Relaxed structures: R-3m GeSb2Te4(0001) on Fm-3m K2PdCl6(111)

7 cells of GeSb2Te4(0001) on 3 of K2PdCl6(111), with [41-50] along [1-21]; the film is strained by +4.5% and +4.5% in the plane and −5.8% along its normal. The learned potential PET-MAD placed the film on the substrate, for up to three pairs of terminations. DFT then relaxed up to 6 Å on each side of the interface, with the rest of the substrate held and the rest of the film rigid, and the same atoms of each slab alone.

The interface (72 Cl, 14 Ge, 24 K, 12 Pd, 28 Sb and 56 Te atoms), relaxed in r2SCAN+rVV10:
206
Lattice="0 11.7823 0 -10.2037 -5.8911 0 0 0 60.48" pbc="T T F"
Cl -6.8 -1.905 7.265
Cl -8.45 0.95 7.268
Cl -5.149 0.952 7.266
Cl -1.647 0.95 7.268
Cl -10.201 3.986 7.265
Cl -3.398 3.986 7.265
Cl -8.55 6.844 7.266
Cl -5.048 6.841 7.268
Cl -1.747 6.844 7.266
K -10.198 -1.968 7.471
K -6.796 3.923 7.471
K -3.395 9.814 7.471
Pd -6.796 -0.002 8.592
Pd -10.197 5.889 8.592
Pd -3.395 5.889 8.592
Cl -10.201 -4.013 9.961
Cl -8.425 -0.945 9.959
Cl -5.167 -0.942 9.962
Cl -6.8 1.878 9.961
K -10.198 1.963 10.044
K -3.396 1.963 10.044
Cl -8.569 4.949 9.962
Cl -5.024 4.946 9.959
Cl -1.766 4.949 9.962
Cl -3.399 7.77 9.961
K -6.797 7.854 10.044
Cl -1.622 10.837 9.959
K -6.803 0 12.826
K 0 0 12.826
K -3.401 5.891 12.826
Cl -8.444 -2.98 12.874
Cl -5.161 -2.98 12.874
Cl -3.401 0.068 12.874
Cl -8.562 2.911 12.874
Cl -5.043 2.911 12.874
Cl -1.76 2.912 12.874
Cl -6.803 5.959 12.874
Cl 0 5.959 12.874
Cl -1.642 8.803 12.874
Pd -6.803 -3.927 14.215
Pd -3.401 1.964 14.215
Pd 0 7.855 14.215
Cl -8.444 -4.875 15.555
Cl -6.803 -2.032 15.555
K -3.401 -1.964 15.603
Cl -8.562 1.016 15.555
Cl -5.043 1.016 15.555
Cl -1.76 1.016 15.555
K -6.803 3.927 15.603
Cl -3.401 3.859 15.555
K 0 3.927 15.603
Cl -5.161 6.907 15.555
Cl -1.642 6.907 15.555
Cl 0 9.75 15.555
K -6.803 -3.927 18.38
Cl -8.562 -1.016 18.428
Cl -5.043 -1.016 18.428
Cl -1.76 -1.016 18.428
Cl -6.803 2.032 18.428
K -3.401 1.964 18.38
Cl 0 2.032 18.428
Cl -8.444 4.875 18.428
Cl -5.161 4.875 18.428
Cl -1.642 4.875 18.428
Cl -3.401 7.923 18.428
K 0 7.855 18.38
Pd -3.401 -1.964 19.769
Pd -6.803 3.927 19.769
Pd 0 3.927 19.769
Cl -8.562 -2.912 21.109
Cl -5.043 -2.912 21.109
Cl -3.401 -0.068 21.109
Cl -8.444 2.98 21.109
Cl -5.161 2.98 21.109
Cl -1.642 2.98 21.109
Cl -6.803 5.823 21.109
Cl 0 5.823 21.109
Cl -1.76 8.871 21.109
K -6.803 0 21.157
K 0 0 21.157
K -3.401 5.891 21.157
K -3.42 -1.964 23.883
Cl -6.867 -1.867 23.883
Cl -5.158 0.954 23.916
K -6.793 3.936 23.925
K -0.025 3.965 23.897
Cl -8.599 -4.949 24.038
Cl -1.648 0.926 24.03
Cl -8.448 1.016 23.951
Cl -3.359 4.022 24.087
Cl -5.067 6.797 24.072
Cl -1.811 6.885 24.076
Cl -0.002 9.906 24.069
Pd -6.808 0.009 25.267
Pd -0.019 0.015 25.432
Pd -3.415 5.909 25.464
K -6.864 -3.859 26.409
K -3.428 1.925 26.446
K -10.175 1.98 26.465
Cl -5.164 -1.018 26.552
Cl -8.461 -0.923 26.612
Cl -6.75 1.88 26.662
Cl -0.037 1.966 26.724
Cl -1.683 -0.943 26.771
Cl -5.042 4.903 26.804
Cl -8.565 4.969 26.798
Cl -1.717 5.028 26.808
Cl -3.487 7.825 26.789
Te -8.973 -1.507 29.923
Te -4.462 -0.608 29.925
Te -0.156 0.228 29.926
Te -7.452 2.821 29.913
Te -3.055 3.526 29.92
Te -6.039 6.971 29.931
Te -1.572 7.854 29.93
Sb -6.525 -2.326 31.539
Sb -9.414 1.125 31.543
Sb -4.966 1.905 31.531
Sb -0.648 2.735 31.511
Sb -7.954 5.277 31.514
Sb -2.093 10.371 31.517
Sb -3.561 6.137 31.557
Te -8.397 -3.939 33.498
Te -6.964 0.22 33.507
Te -2.629 1.058 33.508
Te -9.846 3.565 33.499
Te -5.459 4.453 33.469
Te -1.16 5.316 33.465
Te -4.063 8.593 33.459
Ge -8.914 -1.446 35.088
Ge -4.541 -0.604 35.088
Ge -0.168 0.238 35.088
Ge -7.456 2.762 35.088
Ge -3.083 3.604 35.088
Ge -5.998 6.97 35.088
Ge -1.625 7.812 35.088
Te -6.478 -2.292 36.731
Te -9.393 1.074 36.731
Te -5.02 1.916 36.731
Te -0.647 2.757 36.731
Te -7.936 5.282 36.731
Te -3.562 6.124 36.731
Te -2.105 10.332 36.731
Sb -8.426 -3.972 38.634
Sb -6.968 0.236 38.634
Sb -2.595 1.078 38.634
Sb -9.884 3.603 38.634
Sb -5.511 4.444 38.634
Sb -1.138 5.286 38.634
Sb -4.053 8.652 38.634
Te -8.908 -1.451 40.238
Te -4.535 -0.61 40.238
Te -0.162 0.232 40.238
Te -7.451 2.757 40.238
Te -3.078 3.599 40.238
Te -5.993 6.965 40.238
Te -1.62 7.806 40.238
Te -6.478 -2.293 42.891
Te -9.393 1.073 42.891
Te -5.02 1.914 42.891
Te -0.647 2.756 42.891
Te -7.935 5.281 42.891
Te -3.562 6.122 42.891
Te -2.105 10.33 42.891
Sb -8.424 -3.972 44.493
Sb -6.967 0.236 44.493
Sb -2.594 1.077 44.493
Sb -9.882 3.602 44.493
Sb -5.509 4.444 44.493
Sb -1.136 5.285 44.493
Sb -4.051 8.652 44.493
Te -8.907 -1.452 46.394
Te -4.534 -0.61 46.394
Te -0.161 0.231 46.394
Te -7.449 2.756 46.394
Te -3.076 3.598 46.394
Te -5.991 6.964 46.394
Te -1.618 7.806 46.394
Ge -6.484 -2.287 48.039
Ge -9.399 1.079 48.039
Ge -5.027 1.921 48.039
Ge -0.653 2.762 48.039
Ge -7.942 5.287 48.039
Ge -3.569 6.129 48.039
Ge -2.111 10.337 48.039
Te -8.422 -3.978 49.675
Te -6.965 0.23 49.675
Te -2.592 1.071 49.675
Te -9.88 3.596 49.675
Te -5.507 4.438 49.675
Te -1.134 5.279 49.675
Te -4.05 8.645 49.675
Sb -8.915 -1.451 51.61
Sb -4.542 -0.61 51.61
Sb -0.169 0.232 51.61
Sb -7.457 2.757 51.61
Sb -3.084 3.598 51.61
Sb -5.999 6.965 51.61
Sb -1.626 7.806 51.61
Te -6.477 -2.297 53.217
Te -9.392 1.069 53.217
Te -5.019 1.911 53.217
Te -0.646 2.752 53.217
Te -7.935 5.277 53.217
Te -3.562 6.119 53.217
Te -2.104 10.327 53.217

The strained slab of R-3m GeSb2Te4(0001) alone (14 Ge, 28 Sb and 56 Te atoms), relaxed in r2SCAN+rVV10:
98
Lattice="0 11.7823 0 -10.2037 -5.8911 0 0 0 38.4" pbc="T T F"
Te -8.905 -1.452 7.546
Te -4.532 -0.611 7.546
Te -0.159 0.231 7.546
Te -7.447 2.756 7.546
Te -3.074 3.597 7.546
Te -5.989 6.964 7.546
Te -1.617 7.805 7.546
Sb -6.479 -2.286 9.153
Sb -9.394 1.08 9.153
Sb -5.021 1.922 9.153
Sb -0.648 2.763 9.153
Sb -7.936 5.288 9.153
Sb -3.563 6.13 9.153
Sb -2.106 10.338 9.153
Te -8.42 -3.977 11.087
Te -6.962 0.231 11.087
Te -2.589 1.072 11.087
Te -9.877 3.597 11.087
Te -5.504 4.439 11.087
Te -1.131 5.28 11.087
Te -4.047 8.647 11.087
Ge -8.915 -1.448 12.725
Ge -4.542 -0.607 12.725
Ge -0.168 0.235 12.725
Ge -7.457 2.76 12.725
Ge -3.084 3.601 12.725
Ge -5.999 6.968 12.725
Ge -1.626 7.809 12.725
Te -6.479 -2.295 14.368
Te -9.394 1.071 14.368
Te -5.021 1.913 14.368
Te -0.648 2.755 14.368
Te -7.936 5.279 14.368
Te -3.563 6.121 14.368
Te -2.106 10.329 14.368
Sb -8.427 -3.974 16.271
Sb -6.969 0.234 16.271
Sb -2.596 1.075 16.271
Sb -9.884 3.6 16.271
Sb -5.511 4.442 16.271
Sb -1.139 5.283 16.271
Sb -4.054 8.649 16.271
Te -8.909 -1.454 17.875
Te -4.536 -0.612 17.875
Te -0.163 0.229 17.875
Te -7.452 2.754 17.875
Te -3.078 3.596 17.875
Te -5.994 6.962 17.875
Te -1.621 7.804 17.875
Te -6.479 -2.296 20.528
Te -9.394 1.07 20.528
Te -5.021 1.912 20.528
Te -0.648 2.753 20.528
Te -7.936 5.278 20.528
Te -3.563 6.12 20.528
Te -2.106 10.328 20.528
Sb -8.425 -3.975 22.13
Sb -6.968 0.233 22.13
Sb -2.595 1.075 22.13
Sb -9.883 3.599 22.13
Sb -5.51 4.441 22.13
Sb -1.137 5.283 22.13
Sb -4.052 8.649 22.13
Te -8.908 -1.454 24.031
Te -4.535 -0.613 24.031
Te -0.162 0.229 24.031
Te -7.45 2.754 24.031
Te -3.077 3.595 24.031
Te -5.992 6.962 24.031
Te -1.619 7.803 24.031
Ge -6.485 -2.29 25.675
Ge -9.4 1.076 25.675
Ge -5.027 1.918 25.675
Ge -0.654 2.76 25.675
Ge -7.943 5.284 25.675
Ge -3.57 6.126 25.675
Ge -2.112 10.334 25.675
Te -8.423 -3.981 27.312
Te -6.966 0.227 27.312
Te -2.593 1.069 27.312
Te -9.881 3.593 27.312
Te -5.508 4.435 27.312
Te -1.135 5.276 27.312
Te -4.05 8.643 27.312
Sb -8.916 -1.454 29.247
Sb -4.543 -0.613 29.247
Sb -0.17 0.229 29.247
Sb -7.458 2.754 29.247
Sb -3.085 3.595 29.247
Sb -6 6.962 29.247
Sb -1.627 7.803 29.247
Te -6.478 -2.3 30.854
Te -9.393 1.067 30.854
Te -5.02 1.908 30.854
Te -0.647 2.75 30.854
Te -7.936 5.274 30.854
Te -3.563 6.116 30.854
Te -2.105 10.324 30.854
